Relaxed structures: CoPtGe4

Films of CoPtGe4 with (11-20) faces were cut to different thicknesses. Each has the bulk's composition, and bare surfaces. Indices refer to the conventional cell of the ordered crystal (R-3m). On the cubic axes of the simpler crystal in which Co and Pt aren't told apart, (11-20) is of the type {110}. The in-plane lattice was held at the bulk's, and all atoms relaxed.

CoPtGe4 (R-3m), relaxed in PBEsol:
{"group": "R-3m", "cell": {"a": 4.067, "c": 20.36}, "sites": [["Co", "3a", 0, 0, 0], ["Ge", "6c", 0, 0, 0.1171], ["Ge", "6c", 0, 0, 0.3694], ["Pt", "3b", 0, 0, 0.5]]}

CoPtGe4 (R-3m), relaxed in r2SCAN+rVV10:
{"group": "R-3m", "cell": {"a": 4.046, "c": 20.513}, "sites": [["Co", "3a", 0, 0, 0], ["Ge", "6c", 0, 0, 0.1163], ["Ge", "6c", 0, 0, 0.37], ["Pt", "3b", 0, 0, 0.5]]}

The (11-20) surface of CoPtGe4 (R-3m), 4.1 Å film, relaxed in r2SCAN:
12
Lattice="7.2367 0.0204 0 -2.3014 6.6528 0 0 0 15.0333" pbc="T T F"
Ge 3.724 2.591 6.424
Ge 1.211 4.082 6.424
Pt 3.618 0.01 6.493
Ge 5.977 0.944 6.613
Ge -1.042 5.729 6.613
Co -1.151 3.326 6.735
Co 0 0 8.299
Ge 0.109 2.403 8.42
Ge 4.826 4.271 8.42
Pt 2.468 3.337 8.541
Ge 2.362 0.756 8.609
Ge 2.574 5.917 8.609

The (11-20) surface of CoPtGe4 (R-3m), 4.1 Å film, relaxed in PBEsol:
12
Lattice="7.1815 -0.0001 0 -2.3027 6.6567 0 0 0 15.0333" pbc="T T F"
Ge 3.684 2.575 6.432
Ge 1.194 4.081 6.432
Pt 3.591 0 6.48
Ge 5.936 0.936 6.598
Ge -1.057 5.72 6.598
Co -1.151 3.328 6.74
Co 0 0 8.293
Ge 0.094 2.392 8.435
Ge 4.785 4.265 8.435
Ge 2.346 0.753 8.601
Pt 2.439 3.328 8.553
Ge 2.533 5.904 8.601

The (11-20) surface of CoPtGe4 (R-3m), 4.1 Å film, relaxed in r2SCAN+rVV10:
12
Lattice="7.2245 0.027 0 -2.2913 6.6238 0 0 0 15.0333" pbc="T T F"
Ge 3.716 2.589 6.425
Ge 1.217 4.062 6.425
Pt 3.612 0.014 6.491
Ge 5.977 0.939 6.608
Ge -1.044 5.712 6.608
Co -1.146 3.312 6.721
Co 0 0 8.312
Ge 0.102 2.4 8.426
Ge 4.831 4.25 8.426
Pt 2.467 3.325 8.543
Ge 2.363 0.75 8.608
Ge 2.57 5.901 8.608

The (11-20) surface of CoPtGe4 (R-3m), 6.1 Å film, relaxed in r2SCAN:
18
Lattice="7.2367 0.0204 0 -2.3014 6.6528 0 0 0 17.0666" pbc="T T F"
Ge 3.869 2.556 6.425
Ge 1.067 4.117 6.425
Ge 6.074 0.928 6.543
Ge -1.138 5.745 6.543
Pt 3.618 0.01 6.646
Co -1.151 3.326 6.646
Co 0 0 8.533
Ge 2.222 0.816 8.533
Ge -0.033 2.476 8.533
Pt 2.468 3.337 8.533
Ge 4.968 4.197 8.533
Ge 2.714 5.857 8.533
Pt 3.618 0.01 10.42
Co -1.151 3.326 10.421
Ge 6.074 0.928 10.524
Ge -1.138 5.745 10.524
Ge 3.869 2.556 10.641
Ge 1.067 4.117 10.641

The (11-20) surface of CoPtGe4 (R-3m), 6.1 Å film, relaxed in PBEsol:
18
Lattice="7.1815 -0.0001 0 -2.3027 6.6567 0 0 0 17.0666" pbc="T T F"
Ge 3.805 2.552 6.418
Ge 1.074 4.105 6.418
Ge 6.041 0.911 6.532
Ge -1.162 5.745 6.532
Pt 3.591 0 6.63
Co -1.151 3.328 6.647
Co 0 0 8.533
Ge 2.222 0.809 8.533
Ge -0.047 2.469 8.533
Pt 2.439 3.328 8.533
Ge 4.925 4.187 8.533
Ge 2.657 5.847 8.533
Pt 3.591 0 10.437
Co -1.151 3.328 10.42
Ge 6.041 0.911 10.534
Ge -1.162 5.745 10.534
Ge 3.805 2.552 10.648
Ge 1.074 4.105 10.648

The (11-20) surface of CoPtGe4 (R-3m), 6.1 Å film, relaxed in r2SCAN+rVV10:
18
Lattice="7.2245 0.027 0 -2.2913 6.6238 0 0 0 17.0666" pbc="T T F"
Ge 3.86 2.557 6.425
Ge 1.073 4.094 6.425
Ge 6.066 0.923 6.542
Ge -1.133 5.727 6.542
Pt 3.612 0.014 6.646
Co -1.146 3.312 6.646
Co 0 0 8.533
Ge 2.219 0.811 8.533
Ge -0.031 2.466 8.533
Pt 2.467 3.325 8.533
Ge 4.964 4.185 8.533
Ge 2.714 5.84 8.533
Pt 3.612 0.014 10.421
Co -1.146 3.312 10.42
Ge 6.066 0.923 10.524
Ge -1.133 5.727 10.524
Ge 3.86 2.557 10.641
Ge 1.073 4.094 10.641

The (11-20) surface of CoPtGe4 (R-3m), 8.1 Å film, relaxed in r2SCAN:
24
Lattice="7.2367 0.0204 0 -2.3014 6.6528 0 0 0 19.0999" pbc="T T F"
Ge 3.798 2.602 6.382
Ge 1.137 4.071 6.382
Ge 6.143 0.875 6.49
Ge -1.207 5.798 6.49
Pt 3.618 0.01 6.599
Co -1.151 3.326 6.628
Ge 2.237 0.787 8.51
Ge -0.053 2.447 8.503
Pt 2.468 3.337 8.549
Ge 4.989 4.226 8.503
Ge 2.699 5.886 8.51
Co 0 0 8.608
Co -1.151 3.326 10.492
Pt 3.618 0.01 10.551
Ge 6.139 0.9 10.597
Ge 3.849 2.56 10.59
Ge 1.086 4.114 10.59
Ge -1.204 5.773 10.597
Co 0 0 12.472
Pt 2.468 3.337 12.501
Ge -0.057 2.472 12.61
Ge 4.992 4.201 12.61
Ge 2.288 0.744 12.718
Ge 2.648 5.929 12.718

The (11-20) surface of CoPtGe4 (R-3m), 8.1 Å film, relaxed in PBEsol:
24
Lattice="7.1815 -0.0001 0 -2.3027 6.6567 0 0 0 19.0999" pbc="T T F"
Ge 3.753 2.581 6.397
Ge 1.125 4.076 6.397
Ge 6.089 0.88 6.491
Ge -1.21 5.776 6.491
Pt 3.591 0 6.573
Co -1.151 3.328 6.644
Ge 2.235 0.786 8.503
Ge -0.062 2.447 8.521
Ge 4.941 4.209 8.521
Ge 2.643 5.871 8.503
Co 0 0 8.585
Pt 2.439 3.328 8.557
Pt 3.591 0 10.543
Co -1.151 3.328 10.515
Ge 6.093 0.881 10.579
Ge 3.795 2.543 10.597
Ge 1.084 4.114 10.597
Ge -1.214 5.776 10.579
Co 0 0 12.456
Pt 2.439 3.328 12.527
Ge -0.059 2.448 12.609
Ge 4.937 4.209 12.609
Ge 2.277 0.748 12.703
Ge 2.602 5.909 12.703

The (11-20) surface of CoPtGe4 (R-3m), 8.1 Å film, relaxed in r2SCAN+rVV10:
24
Lattice="7.2245 0.027 0 -2.2913 6.6238 0 0 0 19.0999" pbc="T T F"
Ge 3.788 2.603 6.384
Ge 1.145 4.048 6.384
Ge 6.135 0.873 6.494
Ge -1.202 5.778 6.494
Pt 3.612 0.014 6.604
Co -1.146 3.312 6.63
Ge 2.233 0.784 8.513
Ge -0.05 2.439 8.505
Ge 4.983 4.212 8.505
Ge 2.7 5.867 8.513
Co 0 0 8.612
Pt 2.467 3.325 8.554
Pt 3.612 0.014 10.545
Co -1.146 3.312 10.488
Ge 6.128 0.9 10.595
Ge 3.846 2.555 10.587
Ge 1.087 4.096 10.587
Ge -1.195 5.751 10.595
Co 0 0 12.47
Pt 2.467 3.325 12.496
Ge -0.056 2.466 12.606
Ge 4.989 4.185 12.606
Ge 2.29 0.736 12.716
Ge 2.643 5.914 12.716
